Relaxed surfaces of Be3MgSe4 (P-43m)

Miller indices refer to the conventional cell with roughly a = 5.3 Å. A slab's termination, or an adsorbate's site, needn't be the most stable one. Unless it was free, the lattice is the bulk crystal's, which may come from another functional.

A (110) slab (9 Be, 3 Mg and 12 Se atoms), relaxed in r2SCAN+rVV10 with the first 8 atoms held:
24
Lattice="5.3557 0 0 0 7.5741 0 0 0 23.9147" pbc="T T F"
Be 0 0 10.947
Se 3.927 1.766 10.947
Mg 0 3.787 10.947
Se 3.927 5.808 10.947
Se 1.429 0 12.713
Be 2.678 1.894 12.841
Be 2.678 5.681 12.841
Se 1.429 3.787 12.968
Se 3.825 2.052 7.097
Se 3.825 5.522 7.097
Mg 5.121 0 7.375
Be 4.958 3.787 7.64
Se 1.41 3.787 8.887
Be 2.695 1.882 9.016
Be 2.695 5.692 9.016
Se 1.444 0 9.166
Se 3.981 2.015 14.689
Se 3.981 5.559 14.689
Be 0.023 3.787 14.771
Mg 0.108 0 14.904
Be 2.391 1.946 16.172
Be 2.391 5.628 16.172
Se 1.278 3.787 16.643
Se 1.666 0 16.891

A (110) slab (18 Be, 6 Mg and 24 Se atoms), relaxed in r2SCAN+rVV10:
48
Lattice="7.5741 0 0 0 10.7114 0 0 0 25.6811" pbc="T T F"
Se 1.031 4.263 7.407
Se 6.543 9.619 7.407
Be 0.472 2.547 8.487
Be 7.102 7.903 8.487
Mg 3.165 5.166 8.73
Mg 4.409 10.522 8.73
Se 5.944 1.827 9.032
Se 1.63 7.183 9.032
Be 0.165 5.342 9.129
Be 7.409 10.697 9.129
Se 1.875 1.041 9.15
Se 5.699 6.397 9.15
Se 0.157 3.871 10.905
Se 7.417 9.227 10.905
Be 2.001 2.49 10.976
Be 5.691 2.828 10.969
Se 3.71 3.977 10.973
Be 5.573 7.845 10.976
Be 1.884 8.184 10.969
Se 3.864 9.333 10.973
Mg 7.482 0.07 12.841
Se 2.075 1.288 12.841
Se 5.527 1.565 12.841
Be 3.679 5.34 12.841
Mg 0.092 5.426 12.841
Se 5.499 6.644 12.841
Se 2.047 6.921 12.841
Be 3.895 10.696 12.841
Be 2.001 2.49 14.705
Be 5.691 2.828 14.712
Se 3.71 3.977 14.708
Be 5.573 7.845 14.705
Be 1.884 8.184 14.712
Se 3.864 9.333 14.708
Se 0.157 3.871 14.776
Se 7.417 9.227 14.776
Se 1.875 1.041 16.531
Se 5.699 6.397 16.531
Se 5.944 1.827 16.649
Be 0.165 5.342 16.552
Se 1.63 7.183 16.649
Be 7.409 10.697 16.552
Mg 3.165 5.166 16.951
Mg 4.409 10.522 16.951
Be 0.472 2.547 17.194
Be 7.102 7.903 17.194
Se 1.031 4.263 18.274
Se 6.543 9.619 18.274

A (210) slab (15 Be, 5 Mg and 20 Se atoms), relaxed in r2SCAN+rVV10 with the first 16 atoms held:
40
Lattice="5.3557 0 0 0 11.9757 0 0 0 27.4932" pbc="T T F"
Se 3.927 4.312 11.392
Be 2.678 0 11.95
Be 0 5.988 11.95
Se 3.927 7.664 12.509
Se 1.429 1.756 12.67
Be 2.678 3.593 13.148
Mg 0 9.581 13.148
Se 1.429 5.429 13.626
Se 3.927 11.497 13.787
Be 0 1.198 14.345
Be 2.678 7.185 14.345
Se 3.927 2.873 14.904
Se 1.429 8.942 15.065
Mg 0 4.79 15.543
Be 2.678 10.778 15.543
Se 1.429 0.639 16.021
Se 1.182 11.508 7.874
Se 1.594 3.166 8.678
Be 2.268 1.139 8.825
Se 3.999 8.935 8.969
Be 2.463 10.345 9.088
Be 5.217 10.713 9.525
Be 2.349 4.748 9.962
Se 1.249 6.575 10.13
Se 3.906 0.507 10.174
Mg 0.096 2.491 10.595
Be 2.769 8.132 10.676
Se 1.457 10.208 11.191
Se 3.936 6.745 16.089
Be 0.053 8.369 16.638
Be 2.633 2.332 16.781
Se 3.977 10.04 17.307
Se 1.06 3.944 17.636
Mg 5.144 0.176 17.835
Se 1.032 7.702 18.61
Mg 3.683 7.658 18.554
Se 3.576 1.865 18.729
Be 1.807 5.663 18.666
Be 4.511 3.786 18.757
Se 3.571 5.399 19.832

A (100) slab (9 Be, 3 Mg and 12 Se atoms), relaxed in r2SCAN+rVV10:
24
Lattice="5.3557 0 0 0 5.3557 0 0 0 30.387" pbc="T T F"
Be 2.678 0 8.265
Se 3.941 1.557 8.35
Se 1.414 3.799 8.35
Mg 0 0 9.754
Be 2.678 2.678 9.892
Se 1.407 1.408 11.27
Se 3.949 3.948 11.27
Be 2.678 0 12.518
Be 0 2.678 12.52
Se 3.924 1.432 13.766
Se 1.432 3.924 13.766
Mg 0 0 15.194
Be 2.678 2.678 15.194
Se 1.432 1.432 16.622
Se 3.924 3.924 16.622
Be 2.678 0 17.867
Be 0 2.678 17.869
Se 3.948 1.407 19.117
Se 1.408 3.949 19.117
Be 2.678 2.678 20.495
Mg 0 0 20.633
Se 1.557 1.414 22.037
Se 3.799 3.941 22.037
Be 0 2.678 22.122

A (331) slab (27 Be, 9 Mg and 36 Se atoms), relaxed in r2SCAN+rVV10 with the first 24 atoms held:
72
Lattice="7.5741 0 0 3.787 16.5073 0 0 0 24.5597" pbc="T T F"
Se 7.574 15.755 10.846
Se 2.021 7.297 10.928
Se 5.553 7.297 10.928
Se 3.787 15.697 11.093
Be 1.894 0.434 11.256
Be 5.681 0.434 11.256
Be 3.787 8.688 11.256
Mg 7.574 8.688 11.256
Se 3.787 4.461 12.075
Se 5.553 12.51 12.157
Se 9.595 12.51 12.157
Se 7.574 4.402 12.322
Be 1.894 5.647 12.485
Be 5.681 5.647 12.485
Be 3.787 13.901 12.485
Mg 7.574 13.901 12.485
Se 3.787 9.673 13.303
Se 1.766 1.216 13.386
Se 5.808 1.216 13.386
Se 7.574 9.615 13.551
Mg 3.787 2.606 13.714
Be 7.574 2.606 13.714
Be 5.681 10.86 13.714
Be 9.468 10.86 13.714
Se 5.831 8.116 7.141
Se 9.317 8.116 7.141
Se 7.574 0.362 7.153
Se 7.574 16.437 7.279
Mg 3.787 9.294 7.697
Be 7.574 9.021 7.933
Be 1.947 0.868 7.988
Be 5.627 0.868 7.988
Se 7.574 5.331 8.228
Se 3.787 5.139 8.392
Se 5.802 13.348 8.434
Se 9.346 13.348 8.434
Be 1.905 6.383 8.536
Be 5.669 6.383 8.536
Be 7.574 14.617 8.649
Mg 3.787 14.768 8.592
Se 7.574 10.537 9.589
Se 2.026 2.111 9.813
Se 5.548 2.111 9.813
Be 3.787 3.526 9.847
Mg 7.574 3.561 9.84
Se 3.787 10.505 9.874
Be 5.685 11.755 9.854
Be 9.464 11.755 9.854
Se 1.793 6.524 14.647
Se 5.781 6.524 14.647
Se 3.787 14.965 14.612
Se 7.574 14.819 14.865
Be 7.574 7.857 14.995
Be 5.671 16.138 14.971
Be 9.477 16.138 14.971
Mg 3.787 7.955 15.096
Be 1.887 4.699 15.677
Be 5.687 4.699 15.677
Be 7.574 12.854 15.678
Se 7.574 3.654 15.885
Se 5.819 11.649 15.971
Se 9.329 11.649 15.971
Mg 3.787 13.017 16.017
Se 3.787 3.666 16.22
Be 3.787 1.511 16.875
Mg 7.574 1.486 17.035
Be 5.747 9.722 16.98
Be 9.401 9.722 16.98
Se 2.085 0.284 17.154
Se 5.489 0.284 17.154
Se 7.574 8.558 17.179
Se 3.787 8.893 17.489
